Relaxed crystal structures

Hg2ZnS3 (Imm2), relaxed in r2SCAN+rVV10:
{"group": "Imm2", "cell": {"a": 4.002, "b": 12.104, "c": 5.766}, "sites": [["Hg", "4d", 0, 0.3372, 0], ["Zn", "2a", 0, 0, 0.0046], ["S", "2b", 0, 0.5, 0.7204], ["S", "4d", 0, 0.1567, 0.7738]]}
